Relaxed structures from a DFT study of these cases:
- the reaction MoCl5 → MoCl4* + Cl* at a full inhibitor layer of pyridine (bound by pyridine → C5H4N* + ½ H2; 4.5 per nm²) on bare TiN(100)
- MoCl5 adsorbed on a full inhibitor layer of pyridine (bound by pyridine → C5H4N* + ½ H2; 4.5 per nm²) on bare TiN(100)
- MoCl5 adsorbed on a full inhibitor layer of pyridine (bound by pyridine → C5H4N* + ½ H2; 4.5 per nm²), less one molecule per cell, on bare TiN(100)
- the reaction [C5H4N]* + MoCl5 → Cl* + [C5H4N]MoCl4* at a full inhibitor layer of pyridine (bound by pyridine → C5H4N* + ½ H2; 4.5 per nm²), less one molecule per cell, on bare TiN(100)
- the reaction [C5H4N]* + MoCl5 → Cl* + [C5H4N]MoCl4* at a full inhibitor layer of pyridine (bound by pyridine → C5H4N* + ½ H2; 4.5 per nm²) on bare TiN(100)

They can include metastable forms and reference structures, such as a clean host or a free molecule. Learned potentials proposed many of the starting structures, and made any amorphous part.

A slab (C35Cl5H28MoN87Ti80, net moment 3 μB), relaxed in r2SCAN+rVV10 with the first 80 atoms held:
236
Lattice="13.3585 0 0 0 13.3585 0 0 0 27.5" pbc="T T F"
N 0 0 6
N 6.679 0 6
Ti 4.676 0.668 6
Ti 11.355 0.668 6
N 2.672 1.336 6
N 9.351 1.336 6
Ti 0.668 2.004 6
Ti 7.347 2.004 6
N 5.343 2.672 6
N 12.023 2.672 6
Ti 3.34 3.34 6
Ti 10.019 3.34 6
N 1.336 4.008 6
N 8.015 4.008 6
Ti 6.011 4.676 6
Ti 12.691 4.676 6
N 4.008 5.343 6
N 10.687 5.343 6
Ti 2.004 6.011 6
Ti 8.683 6.011 6
N 0 6.679 6
N 6.679 6.679 6
Ti 4.676 7.347 6
Ti 11.355 7.347 6
N 2.672 8.015 6
N 9.351 8.015 6
Ti 0.668 8.683 6
Ti 7.347 8.683 6
N 5.343 9.351 6
N 12.023 9.351 6
Ti 3.34 10.019 6
Ti 10.019 10.019 6
N 1.336 10.687 6
N 8.015 10.687 6
Ti 6.011 11.355 6
Ti 12.691 11.355 6
N 4.008 12.023 6
N 10.687 12.023 6
Ti 2.004 12.691 6
Ti 8.683 12.691 6
Ti 0 0 8.112
Ti 6.679 0 8.112
N 4.676 0.668 8.112
N 11.355 0.668 8.112
Ti 2.672 1.336 8.112
Ti 9.351 1.336 8.112
N 0.668 2.004 8.112
N 7.347 2.004 8.112
Ti 5.343 2.672 8.112
Ti 12.023 2.672 8.112
N 3.34 3.34 8.112
N 10.019 3.34 8.112
Ti 1.336 4.008 8.112
Ti 8.015 4.008 8.112
N 6.011 4.676 8.112
N 12.691 4.676 8.112
Ti 4.008 5.343 8.112
Ti 10.687 5.343 8.112
N 2.004 6.011 8.112
N 8.683 6.011 8.112
Ti 0 6.679 8.112
Ti 6.679 6.679 8.112
N 4.676 7.347 8.112
N 11.355 7.347 8.112
Ti 2.672 8.015 8.112
Ti 9.351 8.015 8.112
N 0.668 8.683 8.112
N 7.347 8.683 8.112
Ti 5.343 9.351 8.112
Ti 12.023 9.351 8.112
N 3.34 10.019 8.112
N 10.019 10.019 8.112
Ti 1.336 10.687 8.112
Ti 8.015 10.687 8.112
N 6.011 11.355 8.112
N 12.691 11.355 8.112
Ti 4.008 12.023 8.112
Ti 10.687 12.023 8.112
N 2.004 12.691 8.112
N 8.683 12.691 8.112
Ti 4.687 0.66 10.23
Ti 11.371 0.663 10.219
N 2.672 1.322 10.249
N 9.352 1.335 10.243
Ti 0.658 1.986 10.241
Ti 7.332 2.01 10.213
N 5.337 2.671 10.25
N 12.024 2.676 10.235
Ti 3.326 3.304 10.246
Ti 10.019 3.352 10.225
N 8.022 4.02 10.237
Ti 6.028 4.67 10.228
Ti 12.713 4.67 10.217
N 10.684 5.353 10.24
Ti 1.976 6.005 10.222
Ti 8.652 6.046 10.219
N 13.355 6.685 10.235
Ti 11.357 7.353 10.225
Ti 0.697 8.675 10.229
N 12.023 9.357 10.246
Ti 3.337 10.015 10.244
Ti 9.989 10.046 10.227
Ti 12.698 11.364 10.231
N 10.689 12.031 10.245
Ti 2 12.694 10.249
Ti 8.675 12.67 10.232
N 6.686 13.354 10.248
N 1.334 3.99 10.255
N 4.003 5.332 10.253
N 6.666 6.681 10.256
Ti 4.677 7.36 10.25
N 2.676 8.003 10.272
N 9.347 8.033 10.251
Ti 7.333 8.69 10.267
N 5.334 9.353 10.29
N 1.343 10.684 10.271
N 8.004 10.681 10.27
Ti 6.018 11.345 10.261
N 4.011 12.018 10.261
N 0 13.353 10.257
N 4.711 0.683 12.211
Ti 9.357 1.356 12.229
N 7.398 2.054 12.229
Ti 4.002 5.307 12.235
Ti 10.687 5.353 12.226
N 2.003 5.942 12.248
Ti 12.035 9.368 12.23
N 11.336 0.714 12.269
N 0.676 1.954 12.3
Ti 8.031 4.034 12.344
N 5.984 4.643 12.295
N 12.669 4.719 12.265
N 8.721 6.054 12.252
N 7.3 8.649 12.314
N 0.664 8.707 12.278
N 3.327 10.015 12.322
N 10.056 10.053 12.276
N 12.709 11.32 12.275
N 1.972 12.662 12.301
Ti 6.718 0.012 12.41
Ti 2.652 1.324 12.415
Ti 5.35 2.654 12.374
Ti 11.991 2.683 12.388
N 3.33 3.326 12.438
N 10.017 3.357 12.4
Ti 1.311 3.988 12.382
Ti 6.657 6.671 12.439
Ti 13.314 6.702 12.399
N 4.652 7.302 12.399
N 11.351 7.359 12.407
Ti 2.648 7.947 12.409
Ti 9.371 8.026 12.365
Ti 5.288 9.343 12.435
Ti 1.377 10.673 12.436
N 6.017 11.367 12.429
Ti 4.032 12.043 12.376
Ti 10.666 12.033 12.419
N 8.691 12.699 12.409
Ti 13.335 13.335 12.399
Ti 7.995 10.667 12.465
C 3.151 0.615 14.408
C 6.683 0.94 14.402
N 5.91 2.072 14.438
C 12.647 3.061 14.418
N 0.54 3.62 14.448
N 7.898 4.79 14.397
C 0.652 7.005 14.421
N 1.987 7.289 14.435
N 9.162 8.719 14.412
C 11.389 12.419 14.43
N 3.88 12.836 14.373
N 12.623 13.005 14.449
C 7.126 5.922 14.469
C 8.375 9.836 14.486
Cl 4.888 9.33 14.927
Cl 1.491 10.597 14.936
H 9.182 3.46 15.308
H 10.3 7.277 15.347
H 5.324 11.663 15.279
H 3.785 7.18 15.444
C 4.617 12.465 15.446
C 7.456 0.633 15.528
H 5.155 3.66 15.523
C 8.56 4.335 15.465
C 2.719 7.011 15.52
C 9.674 8.149 15.507
H 8.12 13.136 15.489
H 0.858 0.346 15.557
C 3.042 1.296 15.626
H 11.048 2.282 15.612
C 5.801 2.787 15.563
C 12.023 2.761 15.626
C 1.146 3.845 15.612
H 2.127 4.304 15.562
H 12.309 6.539 15.64
C 0.023 6.705 15.627
H 9.803 11.652 15.629
C 10.77 12.131 15.64
C 13.227 13.27 15.61
H 2.433 2.182 15.663
C 6.922 6.491 15.727
H 6.302 7.377 15.815
C 7.985 10.254 15.76
H 7.286 11.075 15.867
C 4.568 13.147 16.649
C 7.366 1.39 16.689
C 6.488 2.464 16.722
C 8.445 4.923 16.714
C 2.143 6.588 16.707
C 3.718 0.892 16.75
C 12.661 2.982 16.844
C 0.574 3.526 16.836
C 0.762 6.529 16.787
C 9.401 8.616 16.781
Mo 3.358 10.692 16.836
C 12.639 13.003 16.837
C 7.571 5.991 16.853
C 8.493 9.657 16.908
C 11.386 12.422 16.853
H 5.214 12.852 17.461
H 7.96 1.135 17.561
H 6.361 3.073 17.607
H 9.003 4.524 17.552
H 2.774 6.379 17.558
H 9.854 8.141 17.641
H 3.632 1.43 17.686
H 0.275 6.302 17.728
H 13.187 13.221 17.742
H 12.182 2.711 17.778
H 1.121 3.716 17.751
H 7.42 6.462 17.819
H 10.898 12.179 17.792
H 8.18 10.01 17.884
Cl 2.346 9.035 18.098
Cl 5.314 10.447 18.15
Cl 2.163 12.159 18.245

A slab (C35H28N87Ti80), relaxed in r2SCAN+rVV10 with the first 80 atoms held:
230
Lattice="13.3585 0 0 0 13.3585 0 0 0 25" pbc="T T F"
N 0 0 6
N 6.679 0 6
Ti 4.676 0.668 6
Ti 11.355 0.668 6
N 2.672 1.336 6
N 9.351 1.336 6
Ti 0.668 2.004 6
Ti 7.347 2.004 6
N 5.343 2.672 6
N 12.023 2.672 6
Ti 3.34 3.34 6
Ti 10.019 3.34 6
N 1.336 4.008 6
N 8.015 4.008 6
Ti 6.011 4.676 6
Ti 12.691 4.676 6
N 4.008 5.343 6
N 10.687 5.343 6
Ti 2.004 6.011 6
Ti 8.683 6.011 6
N 0 6.679 6
N 6.679 6.679 6
Ti 4.676 7.347 6
Ti 11.355 7.347 6
N 2.672 8.015 6
N 9.351 8.015 6
Ti 0.668 8.683 6
Ti 7.347 8.683 6
N 5.343 9.351 6
N 12.023 9.351 6
Ti 3.34 10.019 6
Ti 10.019 10.019 6
N 1.336 10.687 6
N 8.015 10.687 6
Ti 6.011 11.355 6
Ti 12.691 11.355 6
N 4.008 12.023 6
N 10.687 12.023 6
Ti 2.004 12.691 6
Ti 8.683 12.691 6
Ti 0 0 8.112
Ti 6.679 0 8.112
N 4.676 0.668 8.112
N 11.355 0.668 8.112
Ti 2.672 1.336 8.112
Ti 9.351 1.336 8.112
N 0.668 2.004 8.112
N 7.347 2.004 8.112
Ti 5.343 2.672 8.112
Ti 12.023 2.672 8.112
N 3.34 3.34 8.112
N 10.019 3.34 8.112
Ti 1.336 4.008 8.112
Ti 8.015 4.008 8.112
N 6.011 4.676 8.112
N 12.691 4.676 8.112
Ti 4.008 5.343 8.112
Ti 10.687 5.343 8.112
N 2.004 6.011 8.112
N 8.683 6.011 8.112
Ti 0 6.679 8.112
Ti 6.679 6.679 8.112
N 4.676 7.347 8.112
N 11.355 7.347 8.112
Ti 2.672 8.015 8.112
Ti 9.351 8.015 8.112
N 0.668 8.683 8.112
N 7.347 8.683 8.112
Ti 5.343 9.351 8.112
Ti 12.023 9.351 8.112
N 3.34 10.019 8.112
N 10.019 10.019 8.112
Ti 1.336 10.687 8.112
Ti 8.015 10.687 8.112
N 6.011 11.355 8.112
N 12.691 11.355 8.112
Ti 4.008 12.023 8.112
Ti 10.687 12.023 8.112
N 2.004 12.691 8.112
N 8.683 12.691 8.112
Ti 4.681 0.657 10.238
Ti 11.37 0.674 10.229
Ti 7.33 2.003 10.229
Ti 10.025 3.35 10.235
N 8.023 4.012 10.243
Ti 6.03 4.668 10.227
Ti 12.717 4.672 10.23
N 10.688 5.348 10.249
Ti 1.978 6.01 10.235
Ti 8.657 6.035 10.223
N 6.67 6.676 10.244
N 13.354 6.678 10.241
Ti 4.674 7.339 10.237
Ti 11.355 7.346 10.234
N 2.676 8.008 10.247
N 9.353 8.026 10.249
Ti 0.682 8.647 10.207
Ti 7.354 8.68 10.241
N 12.016 9.354 10.239
Ti 3.345 10.012 10.231
Ti 9.986 10.044 10.223
N 1.334 10.689 10.233
Ti 6.027 11.375 10.249
Ti 12.667 11.376 10.214
N 4.009 12.017 10.249
N 10.681 12.034 10.243
Ti 2.006 12.728 10.23
Ti 8.681 12.673 10.242
N 6.685 0.002 10.258
N 13.356 0 10.253
N 2.673 1.331 10.26
N 9.351 1.337 10.253
Ti 0.658 1.992 10.257
N 5.337 2.668 10.25
N 12.027 2.68 10.251
Ti 3.327 3.303 10.256
N 1.34 3.994 10.26
N 4.001 5.329 10.255
N 5.345 9.353 10.257
N 8.005 10.685 10.261
N 4.688 0.66 12.238
Ti 9.359 1.348 12.24
Ti 3.999 5.334 12.241
Ti 10.692 5.359 12.236
Ti 5.329 9.34 12.249
Ti 12.02 9.354 12.217
Ti 1.342 10.682 12.205
N 11.342 0.71 12.292
N 0.686 1.961 12.319
N 7.391 2.04 12.267
Ti 8.032 4.028 12.35
N 5.984 4.647 12.288
N 12.679 4.719 12.282
N 2.016 5.975 12.305
N 8.719 6.042 12.271
N 7.308 8.648 12.29
N 0.651 8.721 12.255
N 10.046 10.045 12.29
N 12.705 11.317 12.271
N 1.961 12.661 12.29
Ti 6.691 0.017 12.44
Ti 5.344 2.669 12.365
Ti 12.017 2.691 12.423
N 3.339 3.33 12.446
N 10.025 3.355 12.416
Ti 1.334 3.984 12.383
Ti 0.005 6.699 12.41
Ti 6.663 6.662 12.414
N 4.668 7.332 12.416
N 11.355 7.358 12.411
Ti 2.664 8.007 12.358
Ti 9.355 8.035 12.36
N 3.329 10.014 12.402
Ti 7.992 10.675 12.441
N 6.009 11.346 12.43
Ti 4.006 12.002 12.354
Ti 10.674 12.02 12.411
N 8.682 12.702 12.419
Ti 13.327 13.339 12.38
Ti 2.684 1.3 12.452
N 5.768 2.08 14.424
N 7.803 4.751 14.418
N 1.963 7.735 14.433
N 9.075 8.72 14.438
N 3.66 12.588 14.408
C 3.131 0.49 14.491
C 6.465 0.899 14.466
C 12.743 3.104 14.468
N 0.62 3.705 14.456
C 7.065 5.911 14.457
C 0.708 7.179 14.455
C 8.269 9.832 14.477
C 11.394 12.352 14.452
N 12.633 12.935 14.458
H 4.378 10.884 15.32
H 8.916 3.32 15.4
H 4.971 3.715 15.397
H 10.166 7.28 15.431
H 3.57 8.536 15.448
H 0.87 0.306 15.528
C 5.528 2.791 15.529
C 8.332 4.228 15.527
H 2.187 4.564 15.488
C 3.962 11.872 15.497
C 1.223 4.073 15.591
C 2.57 8.125 15.56
C 9.52 8.145 15.558
C 13.262 13.189 15.608
C 6.989 0.511 15.705
H 11.185 2.374 15.748
C 12.148 2.874 15.713
C 6.788 6.455 15.713
H 12.448 6.611 15.742
C 0.075 7.063 15.697
C 7.782 10.219 15.732
H 9.824 11.592 15.69
C 10.806 12.047 15.682
C 2.983 1.024 15.776
H 6.192 7.361 15.772
H 7.065 11.032 15.785
H 7.606 12.98 15.756
H 2.597 2.032 15.882
C 5.976 2.399 16.777
C 0.661 3.858 16.838
C 8.135 4.785 16.78
C 1.97 8.027 16.804
C 9.163 8.592 16.82
C 3.776 12.356 16.779
C 12.723 12.877 16.845
C 3.293 0.294 16.915
C 6.744 1.244 16.86
C 12.776 3.24 16.898
C 7.317 5.903 16.875
C 0.687 7.491 16.868
C 8.23 9.618 16.904
C 11.462 12.298 16.882
H 5.755 3.006 17.645
H 4.026 11.743 17.636
H 1.187 4.176 17.73
H 8.585 4.327 17.652
H 9.563 8.105 17.7
H 2.492 8.368 17.688
H 13.284 13.1 17.744
H 7.148 0.92 17.814
H 7.116 6.356 17.84
H 0.178 7.402 17.822
H 10.996 12.041 17.828
H 3.161 0.732 17.9
H 12.304 3.045 17.855
H 7.869 9.956 17.87

A slab (C35Cl5H28MoN87Ti80, net moment 2.9 μB), relaxed in r2SCAN+rVV10 with the first 80 atoms held:
236
Lattice="13.3585 0 0 0 13.3585 0 0 0 27.5" pbc="T T F"
N 0 0 6
N 6.679 0 6
Ti 4.676 0.668 6
Ti 11.355 0.668 6
N 2.672 1.336 6
N 9.351 1.336 6
Ti 0.668 2.004 6
Ti 7.347 2.004 6
N 5.343 2.672 6
N 12.023 2.672 6
Ti 3.34 3.34 6
Ti 10.019 3.34 6
N 1.336 4.008 6
N 8.015 4.008 6
Ti 6.011 4.676 6
Ti 12.691 4.676 6
N 4.008 5.343 6
N 10.687 5.343 6
Ti 2.004 6.011 6
Ti 8.683 6.011 6
N 0 6.679 6
N 6.679 6.679 6
Ti 4.676 7.347 6
Ti 11.355 7.347 6
N 2.672 8.015 6
N 9.351 8.015 6
Ti 0.668 8.683 6
Ti 7.347 8.683 6
N 5.343 9.351 6
N 12.023 9.351 6
Ti 3.34 10.019 6
Ti 10.019 10.019 6
N 1.336 10.687 6
N 8.015 10.687 6
Ti 6.011 11.355 6
Ti 12.691 11.355 6
N 4.008 12.023 6
N 10.687 12.023 6
Ti 2.004 12.691 6
Ti 8.683 12.691 6
Ti 0 0 8.112
Ti 6.679 0 8.112
N 4.676 0.668 8.112
N 11.355 0.668 8.112
Ti 2.672 1.336 8.112
Ti 9.351 1.336 8.112
N 0.668 2.004 8.112
N 7.347 2.004 8.112
Ti 5.343 2.672 8.112
Ti 12.023 2.672 8.112
N 3.34 3.34 8.112
N 10.019 3.34 8.112
Ti 1.336 4.008 8.112
Ti 8.015 4.008 8.112
N 6.011 4.676 8.112
N 12.691 4.676 8.112
Ti 4.008 5.343 8.112
Ti 10.687 5.343 8.112
N 2.004 6.011 8.112
N 8.683 6.011 8.112
Ti 0 6.679 8.112
Ti 6.679 6.679 8.112
N 4.676 7.347 8.112
N 11.355 7.347 8.112
Ti 2.672 8.015 8.112
Ti 9.351 8.015 8.112
N 0.668 8.683 8.112
N 7.347 8.683 8.112
Ti 5.343 9.351 8.112
Ti 12.023 9.351 8.112
N 3.34 10.019 8.112
N 10.019 10.019 8.112
Ti 1.336 10.687 8.112
Ti 8.015 10.687 8.112
N 6.011 11.355 8.112
N 12.691 11.355 8.112
Ti 4.008 12.023 8.112
Ti 10.687 12.023 8.112
N 2.004 12.691 8.112
N 8.683 12.691 8.112
Ti 4.682 0.658 10.246
Ti 11.371 0.671 10.222
N 9.35 1.332 10.245
Ti 7.327 2.007 10.219
N 12.029 2.678 10.244
Ti 10.029 3.346 10.226
N 8.018 4.014 10.237
Ti 6.007 4.67 10.245
Ti 12.719 4.672 10.22
N 10.686 5.346 10.239
Ti 8.655 6.039 10.218
N 0.001 6.675 10.241
Ti 4.676 7.332 10.247
Ti 11.354 7.344 10.224
Ti 0.679 8.649 10.186
N 12.013 9.356 10.227
Ti 3.367 10.013 10.242
Ti 9.983 10.039 10.218
N 1.339 10.692 10.232
Ti 12.666 11.381 10.209
N 10.681 12.033 10.244
Ti 2.01 12.723 10.229
Ti 8.679 12.666 10.235
N 6.683 13.354 10.246
N 0.001 0.003 10.25
N 2.676 1.336 10.254
Ti 0.661 1.997 10.252
N 5.336 2.669 10.273
Ti 3.335 3.321 10.263
N 1.341 3.998 10.276
N 4.002 5.332 10.273
Ti 1.998 6.002 10.251
N 6.672 6.674 10.261
N 2.676 8.009 10.262
N 9.347 8.027 10.253
Ti 7.33 8.688 10.263
N 5.341 9.345 10.284
N 8.001 10.679 10.266
Ti 6.014 11.352 10.258
N 4.01 12.018 10.268
N 4.699 0.664 12.243
Ti 9.359 1.345 12.231
N 7.395 2.041 12.248
Ti 10.688 5.355 12.224
N 0.627 8.73 12.178
Ti 12.024 9.352 12.203
Ti 1.335 10.691 12.205
N 11.341 0.706 12.288
N 0.684 1.967 12.328
Ti 8.03 4.002 12.338
N 5.999 4.645 12.294
N 12.674 4.722 12.269
N 2 5.994 12.329
N 8.73 6.041 12.257
N 4.661 7.323 12.319
N 7.317 8.638 12.309
N 10.055 10.048 12.27
N 12.707 11.315 12.262
N 1.962 12.665 12.294
Ti 2.668 1.33 12.435
Ti 5.36 2.646 12.422
Ti 12.011 2.672 12.413
N 3.334 3.314 12.414
N 10.023 3.346 12.393
Ti 1.314 3.998 12.419
Ti 4.001 5.346 12.386
Ti 0.005 6.674 12.413
N 11.352 7.356 12.391
Ti 2.637 8.023 12.38
Ti 9.376 8.039 12.374
Ti 5.306 9.306 12.407
N 3.311 10.023 12.376
N 6.01 11.351 12.436
Ti 4.003 12.022 12.403
Ti 10.683 12.02 12.421
N 8.691 12.69 12.403
Ti 6.705 13.345 12.407
Ti 13.339 13.342 12.379
Ti 6.712 6.656 12.452
Ti 7.993 10.668 12.453
C 6.655 0.805 14.401
N 7.879 4.662 14.381
C 0.574 7.388 14.416
N 1.696 8.159 14.373
N 9.173 8.769 14.428
N 12.678 12.948 14.438
C 3.114 0.633 14.451
N 5.914 1.95 14.501
C 12.655 3.092 14.45
N 0.483 3.771 14.496
C 7.277 5.889 14.48
C 8.361 9.87 14.475
C 11.452 12.342 14.455
N 3.669 12.743 14.46
Cl 4.013 5.38 14.823
Cl 5.096 8.901 14.908
H 2.755 9.768 15.113
H 8.908 3.101 15.246
C 1.84 9.198 15.209
C 8.463 4.073 15.432
H 10.29 7.35 15.415
H 8.037 12.873 15.396
H 0.922 0.358 15.476
C 7.378 0.365 15.509
C 13.037 7.591 15.469
C 9.673 8.232 15.545
H 4.503 11.187 15.543
H 11.06 2.271 15.625
C 11.976 2.853 15.646
H 1.852 4.845 15.621
H 12.205 6.906 15.577
C 4.044 12.168 15.613
C 13.325 13.222 15.575
C 2.968 1.304 15.667
H 2.568 2.312 15.668
C 5.793 2.56 15.687
H 5.187 3.456 15.723
C 0.935 4.27 15.655
C 7.275 6.479 15.748
C 7.926 10.291 15.734
H 9.942 11.522 15.725
C 10.905 12.011 15.694
H 6.944 7.517 15.84
H 7.172 11.065 15.8
C 0.88 9.54 16.145
C 13.153 8.691 16.311
Mo 4.852 6.916 16.649
C 7.259 1.002 16.74
C 8.498 4.648 16.69
C 6.423 2.101 16.836
C 9.39 8.731 16.804
H 1.02 10.419 16.761
C 3.874 12.787 16.84
C 12.815 12.904 16.823
C 3.338 0.709 16.866
C 12.462 3.335 16.858
C 0.274 4.079 16.859
C 7.881 5.876 16.852
C 8.45 9.746 16.901
C 11.578 12.28 16.882
H 12.405 8.893 17.069
Cl 2.668 7.147 17.422
H 8.973 4.13 17.512
H 7.811 0.645 17.604
H 9.831 8.275 17.681
H 4.188 12.274 17.741
H 0.026 13.146 17.712
H 3.228 1.248 17.802
H 6.276 2.648 17.757
H 11.929 3.142 17.783
H 0.69 4.515 17.758
H 7.86 6.376 17.813
H 11.14 12.003 17.836
H 8.12 10.101 17.869
Cl 5.077 5.021 18.046
Cl 5.781 8.396 18.238
